Relaxed structures: Amm2 BaTiO3(100) on Fmmm Rb2P3(011)

5 cells of BaTiO3(100) on 1 of Rb2P3(011), with [031] along [01-1]; the film is strained by −0.3% and −2.7% in the plane and +2.3% along its normal. The learned potential PET-MAD placed the film on the substrate, for up to three pairs of terminations. DFT then relaxed up to 6 Å on each side of the interface, with the rest of the substrate held and the rest of the film rigid, and the same atoms of each slab alone.

The interface (25 Ba, 75 O, 36 P, 24 Rb and 25 Ti atoms), relaxed in r2SCAN+rVV10:
185
Lattice="8.721 0 0 0 8.9601 0 0 0 57.6" pbc="T T F"
Rb 4.989 4.486 7.014
P 2.519 0 7.773
P 3.44 1.822 8.343
P 3.427 7.132 8.354
Rb 0.039 2.087 9.048
Rb 0.034 6.871 9.043
P 5.375 1.837 9.26
P 5.361 7.108 9.281
P 6.16 8.954 10.074
Rb 3.33 4.479 10.673
Rb 3.031 0.004 11.221
P 0.03 4.483 11.644
P 0.896 2.627 12.332
P 0.906 6.339 12.321
Rb 6.181 2.24 12.891
Rb 6.181 6.72 12.891
P 2.717 2.626 13.481
P 2.717 6.334 13.481
P 3.626 4.48 14.08
Rb 0.669 0 14.641
Rb 0.337 4.48 15.146
P 6.101 0 15.708
P 7.01 1.854 16.306
P 7.01 7.106 16.306
Rb 3.546 2.24 16.896
Rb 3.546 6.72 16.896
P 0.082 1.854 17.486
P 0.082 7.106 17.486
P 0.991 0 18.084
Rb 6.755 4.48 18.646
Rb 6.422 0 19.151
P 3.465 4.48 19.713
P 4.374 2.626 20.311
P 4.374 6.334 20.311
Rb 0.91 2.24 20.901
Rb 0.91 6.72 20.901
P 6.167 2.626 21.491
P 6.167 6.334 21.491
P 7.076 4.48 22.089
Rb 4.119 0 22.651
Rb 3.787 4.48 23.156
P 0.83 0 23.717
P 1.739 1.854 24.316
P 1.739 7.106 24.316
Rb 6.996 2.24 24.906
Rb 6.996 6.72 24.906
P 3.538 1.846 25.497
P 3.556 7.107 25.466
P 4.445 -0.001 26.132
Rb 1.712 4.48 26.69
Rb 1.234 8.892 27.246
P 7.029 4.452 27.536
P 7.938 6.293 28.165
P 7.844 2.67 28.333
P 0.743 2.665 29.688
P 0.48 6.262 29.922
P 1.846 4.515 29.95
Rb 3.821 1.711 30.124
Rb 5.314 5.426 30.23
Rb 7.287 8.941 30.305
O 5.451 1.028 32.307
O 4.518 3.649 32.294
O 6.214 7.264 32.285
O 2.83 0.085 32.354
O 7.138 4.539 32.416
O 3.655 6.353 32.448
O 8.033 1.829 32.506
Ti 2.769 4.318 32.495
Ti 8.101 6.108 32.498
O 0.196 8.163 32.495
Ti 1.083 0.791 32.629
Ti 6.355 2.608 32.625
O 1.971 2.699 32.553
Ti 4.496 7.945 32.623
O 1.014 5.389 32.696
O 6.261 2.689 34.45
Ba 5.406 5.333 34.429
Ba 7.164 8.889 34.445
O 1.093 0.869 34.479
Ba 3.69 1.756 34.459
Ba 0.198 3.538 34.483
O 2.838 4.457 34.512
O 7.964 6.303 34.497
Ba 1.914 7.101 34.471
O 4.552 8.069 34.455
O 2.809 0.01 36.505
O 5.436 0.919 36.501
O 8.036 1.794 36.489
O 1.947 2.699 36.503
O 4.563 3.582 36.507
Ti 2.798 4.37 36.5
O 7.166 4.489 36.495
O 1.052 5.38 36.486
Ti 8.019 6.164 36.502
O 3.692 6.301 36.501
O 6.276 7.182 36.511
O 0.198 8.09 36.505
Ti 1.054 0.788 36.565
Ti 6.28 2.589 36.582
Ti 4.54 7.957 36.58
O 1.049 0.88 38.508
Ba 3.679 1.733 38.51
O 6.281 2.672 38.508
Ba 0.191 3.525 38.51
O 2.793 4.465 38.508
Ba 5.423 5.317 38.51
O 8.026 6.256 38.508
Ba 1.935 7.109 38.51
O 4.537 8.049 38.508
Ba 7.167 8.901 38.51
O 2.774 0 40.54
Ti 1.08 0.786 40.542
O 5.423 0.903 40.54
O 8.007 1.792 40.54
Ti 6.312 2.578 40.542
O 1.934 2.695 40.54
O 4.519 3.584 40.54
Ti 2.824 4.37 40.542
O 7.167 4.487 40.54
O 1.03 5.376 40.54
Ti 8.057 6.162 40.542
O 3.679 6.279 40.54
O 6.263 7.168 40.54
Ti 4.568 7.954 40.542
O 0.19 8.071 40.54
O 1.049 0.88 42.571
Ba 3.679 1.733 42.572
O 6.281 2.672 42.571
Ba 0.191 3.525 42.572
O 2.793 4.465 42.571
Ba 5.423 5.317 42.572
O 8.026 6.256 42.571
Ba 1.935 7.109 42.572
O 4.537 8.049 42.571
Ba 7.167 8.901 42.572
O 2.774 0 44.603
Ti 1.08 0.786 44.604
O 5.423 0.903 44.603
O 8.007 1.792 44.603
Ti 6.312 2.578 44.604
O 1.934 2.695 44.603
O 4.519 3.584 44.603
Ti 2.824 4.37 44.604
O 7.167 4.487 44.603
O 1.03 5.376 44.603
Ti 8.057 6.162 44.604
O 3.679 6.279 44.603
O 6.263 7.168 44.603
Ti 4.568 7.954 44.604
O 0.19 8.071 44.603
O 1.052 0.88 46.586
Ba 3.672 1.739 46.58
O 6.284 2.672 46.586
Ba 0.184 3.531 46.58
O 2.796 4.464 46.586
Ba 5.416 5.323 46.58
O 8.028 6.256 46.586
Ba 1.928 7.115 46.58
O 4.54 8.048 46.586
Ba 7.16 8.907 46.58
O 5.424 0.889 48.645
O 8.036 1.774 48.635
O 1.936 2.681 48.645
O 4.547 3.566 48.635
O 7.169 4.473 48.645
O 1.059 5.358 48.635
O 3.68 6.265 48.645
O 6.292 7.15 48.635
O 0.192 8.057 48.645
O 2.803 8.942 48.635
Ti 1.036 0.825 48.654
Ti 6.268 2.617 48.654
Ti 2.78 4.409 48.654
Ti 8.013 6.201 48.654
Ti 4.524 7.993 48.654
Ba 3.663 1.744 50.531
Ba 0.175 3.536 50.531
Ba 5.408 5.328 50.531
Ba 1.919 7.12 50.531
Ba 7.152 8.912 50.531
O 1.057 0.877 50.562
O 6.29 2.669 50.562
O 2.801 4.461 50.562
O 8.034 6.253 50.562
O 4.546 8.045 50.562

The strained slab of Amm2 BaTiO3(100) alone (25 Ba, 75 O and 25 Ti atoms), relaxed in r2SCAN+rVV10:
125
Lattice="8.721 0 0 0 8.9601 0 0 0 32" pbc="T T F"
O 2.788 0.06 6.964
O 5.434 0.977 6.983
O 8.021 1.852 6.964
O 1.946 2.768 6.983
O 4.532 3.644 6.964
O 7.177 4.561 6.983
O 1.044 5.437 6.964
O 3.689 6.353 6.983
O 6.276 7.228 6.964
O 0.201 8.145 6.983
Ti 1.08 0.754 7.092
Ti 6.312 2.546 7.092
Ti 2.824 4.338 7.092
Ti 8.056 6.13 7.092
Ti 4.568 7.922 7.092
Ba 3.683 1.73 8.906
Ba 0.195 3.522 8.907
Ba 5.427 5.314 8.906
Ba 1.939 7.107 8.906
Ba 7.171 8.898 8.907
O 1.063 0.884 8.982
O 6.296 2.676 8.982
O 2.807 4.468 8.981
O 8.04 6.26 8.982
O 4.552 8.052 8.981
O 2.806 0.007 10.994
Ti 1.069 0.762 11.008
O 5.439 0.918 10.994
O 8.039 1.799 10.994
Ti 6.301 2.554 11.008
O 1.951 2.71 10.994
O 4.551 3.591 10.994
Ti 2.813 4.346 11.008
O 7.183 4.502 10.995
O 1.062 5.383 10.994
Ti 8.046 6.138 11.008
O 3.695 6.294 10.995
O 6.295 7.175 10.994
Ti 4.557 7.93 11.008
O 0.206 8.086 10.994
O 1.058 0.874 12.991
Ba 3.689 1.727 12.992
O 6.291 2.666 12.991
Ba 0.2 3.519 12.992
O 2.803 4.458 12.991
Ba 5.433 5.311 12.992
O 8.035 6.25 12.991
Ba 1.944 7.103 12.992
O 4.547 8.043 12.991
Ba 7.177 8.895 12.992
Ti 1.089 0.78 15.024
O 5.433 0.897 15.023
O 8.017 1.786 15.023
Ti 6.322 2.572 15.024
O 1.944 2.689 15.023
O 4.528 3.578 15.023
Ti 2.834 4.364 15.024
O 7.177 4.481 15.023
O 1.04 5.37 15.023
Ti 8.066 6.156 15.024
O 3.688 6.273 15.023
O 6.272 7.162 15.023
Ti 4.578 7.948 15.024
O 0.2 8.065 15.023
O 2.784 8.954 15.023
O 1.058 0.874 17.053
Ba 3.689 1.727 17.055
O 6.291 2.666 17.053
Ba 0.2 3.519 17.055
O 2.803 4.458 17.053
Ba 5.433 5.311 17.055
O 8.035 6.25 17.053
Ba 1.944 7.103 17.055
O 4.547 8.043 17.053
Ba 7.177 8.895 17.055
Ti 1.089 0.78 19.087
O 5.433 0.897 19.086
O 8.017 1.786 19.085
Ti 6.322 2.572 19.087
O 1.944 2.689 19.086
O 4.528 3.578 19.085
Ti 2.834 4.364 19.087
O 7.177 4.481 19.086
O 1.04 5.37 19.085
Ti 8.066 6.156 19.087
O 3.688 6.273 19.086
O 6.272 7.162 19.085
Ti 4.578 7.948 19.087
O 0.2 8.065 19.086
O 2.784 8.954 19.085
O 1.061 0.874 21.069
Ba 3.682 1.733 21.062
O 6.294 2.666 21.069
Ba 0.193 3.525 21.062
O 2.805 4.458 21.069
Ba 5.426 5.317 21.062
O 8.038 6.25 21.069
Ba 1.937 7.109 21.062
O 4.55 8.042 21.069
Ba 7.17 8.901 21.062
Ti 1.045 0.819 23.137
O 5.434 0.883 23.128
O 8.045 1.768 23.117
Ti 6.278 2.611 23.137
O 1.946 2.675 23.128
O 4.557 3.56 23.117
Ti 2.79 4.403 23.137
O 7.178 4.467 23.128
O 1.069 5.352 23.117
Ti 8.022 6.195 23.137
O 3.69 6.259 23.128
O 6.301 7.144 23.117
Ti 4.534 7.987 23.137
O 0.201 8.051 23.128
O 2.813 8.936 23.117
O 1.067 0.871 25.044
Ba 3.673 1.738 25.014
O 6.3 2.663 25.044
Ba 0.185 3.53 25.014
O 2.811 4.455 25.044
Ba 5.417 5.322 25.014
O 8.044 6.247 25.044
Ba 1.929 7.114 25.014
O 4.555 8.039 25.044
Ba 7.161 8.906 25.014

The interface (25 Ba, 75 O, 36 P, 24 Rb and 25 Ti atoms), relaxed in r2SCAN+rVV10:
185
Lattice="8.721 0 0 0 8.9601 0 0 0 57.6" pbc="T T F"
Rb 5.446 8.947 6.517
P 2.413 0.004 7.821
P 3.371 1.865 8.274
P 3.359 7.099 8.282
Rb 8.702 2.193 9.01
Rb 8.702 6.768 9.005
P 5.281 1.862 9.269
P 5.274 7.088 9.274
P 6.137 8.954 9.949
Rb 3.339 4.481 10.53
Rb 2.999 0.003 11.178
P 0.017 4.484 11.637
P 0.899 2.628 12.284
P 0.909 6.337 12.273
Rb 6.181 2.24 12.837
Rb 6.181 6.72 12.837
P 2.717 2.626 13.427
P 2.717 6.334 13.427
P 3.626 4.48 14.025
Rb 0.669 0 14.587
Rb 0.337 4.48 15.092
P 6.101 0 15.654
P 7.01 1.854 16.252
P 7.01 7.106 16.252
Rb 3.546 2.24 16.842
Rb 3.546 6.72 16.842
P 0.082 1.854 17.432
P 0.082 7.106 17.432
P 0.991 0 18.03
Rb 6.755 4.48 18.592
Rb 6.422 0 19.097
P 3.465 4.48 19.658
P 4.374 2.626 20.257
P 4.374 6.334 20.257
Rb 0.91 2.24 20.847
Rb 0.91 6.72 20.847
P 6.167 2.626 21.437
P 6.167 6.334 21.437
P 7.076 4.48 22.035
Rb 4.119 0 22.597
Rb 3.787 4.48 23.102
P 0.83 0 23.663
P 1.739 1.854 24.261
P 1.739 7.106 24.261
Rb 6.996 2.24 24.851
Rb 6.996 6.72 24.851
P 3.571 1.844 25.382
P 3.516 7.113 25.447
P 4.448 8.952 26.06
Rb 1.794 4.396 26.75
Rb 1.227 0.194 27.273
P 7.006 4.613 27.537
P 8.022 6.469 27.97
P 7.753 2.791 28.362
P 0.973 6.421 29.265
P 0.46 2.783 29.996
P 1.666 4.61 30.166
Rb 5.521 1.748 30.69
Rb 3.775 7.061 30.745
Rb 7.173 5.233 30.88
O 6.327 3.53 32.839
O 4.66 8.936 32.761
O 7.273 0.843 32.877
O 3.768 2.628 32.937
O 5.519 6.277 32.863
O 8.126 7.084 32.919
O 2.088 8.002 32.911
O 1.189 1.685 33.025
Ti 8.224 2.426 33.025
O 0.28 4.418 33.035
O 2.944 5.325 33.013
Ti 2.9 0.665 33.127
Ti 1.173 6.004 33.07
Ti 6.44 7.872 33.119
Ti 4.604 4.233 33.153
Ba 5.553 1.632 34.946
O 8.12 2.546 34.923
O 1.167 6.154 34.95
O 6.387 7.949 34.939
O 2.96 0.724 34.956
Ba 2.019 3.41 34.981
O 4.673 4.327 34.981
Ba 7.273 5.19 34.954
Ba 3.784 6.994 34.972
Ba 0.306 8.778 34.951
O 7.289 0.776 36.995
O 1.179 1.661 36.981
O 3.801 2.57 37.001
O 6.409 3.452 37
O 0.308 4.366 36.99
O 2.921 5.249 36.993
O 5.545 6.16 36.998
O 8.148 7.043 36.99
O 2.058 7.951 37.001
O 4.671 8.835 37.004
Ti 2.907 0.677 37.08
Ti 8.13 2.468 37.054
Ti 4.645 4.259 37.08
Ti 1.154 6.057 37.056
Ti 6.39 7.849 37.087
O 2.905 0.75 39.01
Ba 5.536 1.602 39.012
O 8.138 2.542 39.01
Ba 2.047 3.394 39.012
O 4.65 4.334 39.01
Ba 7.28 5.186 39.012
O 1.161 6.126 39.01
Ba 3.791 6.978 39.012
O 6.394 7.918 39.01
Ba 0.303 8.771 39.012
Ti 2.936 0.655 41.044
O 7.279 0.772 41.042
O 1.143 1.661 41.042
Ti 8.169 2.447 41.044
O 3.791 2.564 41.042
O 6.375 3.453 41.042
Ti 4.681 4.239 41.044
O 0.303 4.356 41.042
O 2.887 5.245 41.042
Ti 1.192 6.031 41.044
O 5.535 6.148 41.042
O 8.119 7.037 41.042
Ti 6.425 7.823 41.044
O 2.047 7.94 41.042
O 4.631 8.829 41.042
O 2.905 0.75 43.073
Ba 5.536 1.602 43.074
O 8.138 2.542 43.073
Ba 2.047 3.394 43.074
O 4.65 4.334 43.073
Ba 7.28 5.186 43.074
O 1.161 6.126 43.073
Ba 3.791 6.978 43.074
O 6.394 7.918 43.073
Ba 0.303 8.771 43.074
Ti 2.936 0.655 45.106
O 7.279 0.772 45.105
O 1.143 1.661 45.105
Ti 8.169 2.447 45.106
O 3.791 2.564 45.105
O 6.375 3.453 45.105
Ti 4.681 4.239 45.106
O 0.303 4.356 45.105
O 2.887 5.245 45.105
Ti 1.192 6.031 45.106
O 5.535 6.148 45.105
O 8.119 7.037 45.105
Ti 6.425 7.823 45.106
O 2.047 7.94 45.105
O 4.631 8.829 45.105
O 2.908 0.749 47.088
Ba 5.529 1.608 47.081
O 8.141 2.541 47.088
Ba 2.04 3.4 47.081
O 4.653 4.333 47.088
Ba 7.273 5.192 47.081
O 1.164 6.125 47.088
Ba 3.785 6.984 47.081
O 6.397 7.917 47.088
Ba 0.296 8.776 47.081
O 7.281 0.758 49.147
O 1.171 1.643 49.137
O 3.793 2.55 49.147
O 6.404 3.435 49.137
O 0.304 4.342 49.147
O 2.916 5.227 49.137
O 5.537 6.134 49.147
O 8.148 7.019 49.137
O 2.048 7.926 49.147
O 4.66 8.811 49.137
Ti 2.892 0.694 49.156
Ti 8.125 2.486 49.156
Ti 4.637 4.278 49.156
Ti 1.148 6.07 49.156
Ti 6.381 7.862 49.156
Ba 5.52 1.614 51.033
Ba 2.032 3.406 51.033
Ba 7.264 5.198 51.033
Ba 3.776 6.99 51.033
Ba 0.287 8.782 51.033
O 2.914 0.746 51.063
O 8.146 2.538 51.063
O 4.658 4.33 51.063
O 1.17 6.122 51.063
O 6.402 7.915 51.063

The interface (25 Ba, 75 O, 36 P, 24 Rb and 25 Ti atoms), relaxed in r2SCAN+rVV10:
185
Lattice="8.721 0 0 0 8.9601 0 0 0 57.6" pbc="T T F"
Rb 4.989 4.486 6.774
P 2.519 0 7.533
P 3.44 1.822 8.103
P 3.427 7.132 8.114
Rb 0.039 2.087 8.808
Rb 0.034 6.871 8.803
P 5.375 1.837 9.02
P 5.361 7.108 9.041
P 6.16 8.954 9.834
Rb 3.33 4.479 10.433
Rb 3.031 0.004 10.981
P 0.03 4.483 11.404
P 0.896 2.627 12.092
P 0.906 6.339 12.081
Rb 6.181 2.24 12.651
Rb 6.181 6.72 12.651
P 2.717 2.626 13.241
P 2.717 6.334 13.241
P 3.626 4.48 13.84
Rb 0.669 0 14.401
Rb 0.337 4.48 14.906
P 6.101 0 15.468
P 7.01 1.854 16.066
P 7.01 7.106 16.066
Rb 3.546 2.24 16.656
Rb 3.546 6.72 16.656
P 0.082 1.854 17.246
P 0.082 7.106 17.246
P 0.991 0 17.844
Rb 6.755 4.48 18.406
Rb 6.422 0 18.911
P 3.465 4.48 19.473
P 4.374 2.626 20.071
P 4.374 6.334 20.071
Rb 0.91 2.24 20.661
Rb 0.91 6.72 20.661
P 6.167 2.626 21.251
P 6.167 6.334 21.251
P 7.076 4.48 21.849
Rb 4.119 0 22.411
Rb 3.787 4.48 22.916
P 0.83 0 23.477
P 1.739 1.854 24.076
P 1.739 7.106 24.076
Rb 6.996 2.24 24.666
Rb 6.996 6.72 24.666
P 3.534 1.866 25.27
P 3.537 7.106 25.261
P 4.437 0.006 25.891
Rb 1.346 4.477 26.326
Rb 1.143 0.02 26.888
P 6.795 4.488 27.59
P 7.806 6.34 28.001
P 7.805 2.654 28.08
Rb 4.345 6.617 28.61
Rb 4.323 2.374 28.696
P 0.853 6.36 29.242
P 0.856 2.683 29.326
P 1.905 4.527 29.568
Rb 7.739 0.042 30.075
O 7.767 0.431 32.678
Ba 1.685 1.343 32.736
O 4.309 2.219 32.683
Ba 6.929 3.127 32.725
Ba 3.39 4.882 32.74
O 6.026 5.835 32.721
Ba 8.688 6.609 32.734
O 2.565 7.62 32.74
O 0.786 4.022 32.808
Ba 5.133 8.463 32.83
Ti 7.781 0.378 34.65
O 6.045 1.341 34.645
Ti 4.296 2.186 34.637
O 5.175 4.031 34.639
Ti 6.028 5.759 34.636
Ti 2.531 7.552 34.644
O 0.803 8.514 34.648
O 3.436 0.461 34.657
O 8.656 2.227 34.66
O 2.561 3.125 34.663
Ti 0.793 3.956 34.665
O 7.772 4.922 34.678
O 1.684 5.833 34.671
O 4.294 6.721 34.678
O 6.917 7.623 34.652
O 7.775 0.438 36.686
Ba 1.685 1.301 36.711
O 4.297 2.236 36.691
Ba 6.909 3.094 36.711
O 0.8 4.024 36.718
Ba 3.426 4.889 36.711
O 6.028 5.819 36.703
Ba 8.652 6.676 36.712
O 2.539 7.621 36.706
Ba 5.165 8.47 36.716
Ti 7.806 0.35 38.694
O 3.427 0.467 38.693
O 6.012 1.356 38.693
Ti 4.317 2.142 38.694
O 8.66 2.259 38.693
O 2.523 3.148 38.693
Ti 0.829 3.934 38.694
O 5.172 4.051 38.693
O 7.756 4.94 38.693
Ti 6.061 5.726 38.694
O 1.683 5.843 38.693
O 4.267 6.732 38.693
Ti 2.573 7.518 38.694
O 6.916 7.635 38.693
O 0.779 8.524 38.693
O 7.774 0.444 40.723
Ba 1.684 1.297 40.725
O 4.286 2.236 40.723
Ba 6.916 3.089 40.725
O 0.798 4.029 40.723
Ba 3.428 4.881 40.725
O 6.03 5.82 40.723
Ba 8.66 6.673 40.725
O 2.542 7.612 40.723
Ba 5.172 8.465 40.725
Ti 7.806 0.35 42.757
O 3.427 0.467 42.755
O 6.012 1.356 42.755
Ti 4.317 2.142 42.757
O 8.66 2.259 42.755
O 2.523 3.148 42.755
Ti 0.829 3.934 42.757
O 5.172 4.051 42.755
O 7.756 4.94 42.755
Ti 6.061 5.726 42.757
O 1.683 5.843 42.755
O 4.267 6.732 42.755
Ti 2.573 7.518 42.757
O 6.916 7.635 42.755
O 0.779 8.524 42.755
O 7.774 0.444 44.786
Ba 1.684 1.297 44.787
O 4.286 2.236 44.786
Ba 6.916 3.089 44.787
O 0.798 4.029 44.786
Ba 3.428 4.881 44.787
O 6.03 5.82 44.786
Ba 8.66 6.673 44.787
O 2.542 7.612 44.786
Ba 5.172 8.465 44.787
Ti 7.786 0.333 46.766
O 3.435 0.491 46.783
O 6.031 1.371 46.784
Ti 4.298 2.125 46.766
O 8.667 2.283 46.783
O 2.543 3.163 46.784
Ti 0.809 3.917 46.766
O 5.179 4.075 46.783
O 7.775 4.955 46.784
Ti 6.042 5.709 46.766
O 1.69 5.867 46.783
O 4.287 6.747 46.784
Ti 2.554 7.501 46.766
O 6.923 7.659 46.783
O 0.798 8.539 46.784
O 7.78 0.453 48.791
O 4.291 2.245 48.791
O 0.803 4.037 48.791
O 6.035 5.829 48.791
O 2.547 7.621 48.791
Ba 1.679 1.3 48.862
Ba 6.911 3.091 48.862
Ba 3.423 4.883 48.862
Ba 8.655 6.676 48.862
Ba 5.167 8.467 48.862
Ti 7.796 0.326 50.685
Ti 4.308 2.118 50.685
Ti 0.819 3.91 50.685
Ti 6.052 5.702 50.685
Ti 2.563 7.494 50.685
O 3.431 0.548 50.8
O 6.014 1.422 50.825
O 8.663 2.34 50.8
O 2.526 3.214 50.825
O 5.175 4.132 50.8
O 7.758 5.006 50.825
O 1.687 5.924 50.8
O 4.27 6.798 50.825
O 6.919 7.716 50.8
O 0.782 8.59 50.825

The strained slab of Amm2 BaTiO3(100) alone (25 Ba, 75 O and 25 Ti atoms), relaxed in r2SCAN+rVV10:
125
Lattice="8.721 0 0 0 8.9601 0 0 0 32" pbc="T T F"
O 7.77 0.458 6.95
O 4.282 2.25 6.95
O 0.793 4.042 6.95
O 6.026 5.834 6.95
O 2.538 7.626 6.95
Ba 1.659 1.326 6.982
Ba 6.892 3.117 6.982
Ba 3.404 4.91 6.982
Ba 8.636 6.702 6.982
Ba 5.148 8.493 6.982
Ti 7.758 0.409 8.862
O 3.417 0.467 8.874
O 6.029 1.356 8.883
Ti 4.27 2.201 8.862
O 8.649 2.259 8.874
O 2.541 3.148 8.882
Ti 0.781 3.993 8.862
O 5.161 4.051 8.874
O 7.773 4.94 8.883
O 1.673 5.843 8.874
Ti 6.014 5.785 8.862
O 4.285 6.732 8.882
Ti 2.525 7.577 8.862
O 6.905 7.635 8.874
O 0.796 8.524 8.882
O 7.765 0.461 10.92
Ba 1.667 1.321 10.934
O 4.277 2.252 10.92
Ba 6.899 3.114 10.934
O 0.789 4.045 10.92
Ba 3.411 4.906 10.934
O 6.021 5.837 10.92
Ba 8.644 6.698 10.934
O 2.533 7.629 10.92
Ba 5.155 8.49 10.934
Ti 7.794 0.367 12.914
O 3.416 0.484 12.912
O 6 1.373 12.912
Ti 4.306 2.159 12.914
O 8.649 2.276 12.912
O 2.512 3.166 12.912
Ti 0.818 3.951 12.914
O 5.161 4.069 12.912
O 7.745 4.957 12.912
Ti 6.05 5.743 12.914
O 1.672 5.86 12.912
O 4.256 6.75 12.912
Ti 2.562 7.535 12.914
O 6.905 7.652 12.912
O 0.768 8.542 12.912
O 7.763 0.462 14.943
Ba 1.672 1.315 14.944
O 4.275 2.254 14.943
Ba 6.905 3.107 14.944
O 0.787 4.046 14.943
Ba 3.417 4.899 14.944
O 6.019 5.838 14.943
Ba 8.649 6.691 14.944
O 2.531 7.63 14.943
Ba 5.161 8.483 14.944
Ti 7.794 0.367 16.976
O 3.416 0.484 16.975
O 6 1.373 16.974
Ti 4.306 2.159 16.976
O 8.649 2.276 16.975
O 2.512 3.166 16.974
Ti 0.818 3.951 16.976
O 5.161 4.069 16.975
O 7.745 4.957 16.974
Ti 6.05 5.743 16.976
O 1.672 5.86 16.975
O 4.256 6.75 16.974
Ti 2.562 7.535 16.976
O 6.905 7.652 16.975
O 0.768 8.542 16.974
O 7.763 0.462 19.005
Ba 1.672 1.315 19.007
O 4.275 2.254 19.005
Ba 6.905 3.107 19.007
O 0.787 4.046 19.005
Ba 3.417 4.899 19.007
O 6.019 5.838 19.005
Ba 8.649 6.691 19.007
O 2.531 7.63 19.005
Ba 5.161 8.483 19.007
Ti 7.775 0.35 20.985
O 3.423 0.508 21.002
O 6.02 1.389 21.003
Ti 4.287 2.142 20.985
O 8.656 2.3 21.002
O 2.532 3.18 21.003
Ti 0.798 3.934 20.985
O 5.168 4.092 21.002
O 7.764 4.973 21.003
Ti 6.031 5.726 20.985
O 1.679 5.884 21.002
O 4.276 6.765 21.003
Ti 2.543 7.518 20.985
O 6.912 7.676 21.002
O 0.787 8.557 21.003
O 7.769 0.471 23.01
O 4.28 2.263 23.01
O 0.792 4.055 23.01
O 6.024 5.847 23.01
O 2.536 7.639 23.01
Ba 1.667 1.317 23.082
Ba 6.9 3.109 23.082
Ba 3.412 4.901 23.082
Ba 8.644 6.693 23.082
Ba 5.156 8.485 23.082
Ti 7.785 0.344 24.904
Ti 4.296 2.135 24.904
Ti 0.808 3.928 24.904
Ti 6.041 5.72 24.904
Ti 2.552 7.512 24.904
O 3.42 0.565 25.02
O 6.003 1.439 25.044
O 8.652 2.357 25.02
O 2.515 3.231 25.044
O 5.164 4.149 25.02
O 7.747 5.023 25.044
O 1.676 5.941 25.02
O 4.259 6.815 25.044
O 6.908 7.733 25.02
O 0.771 8.607 25.044
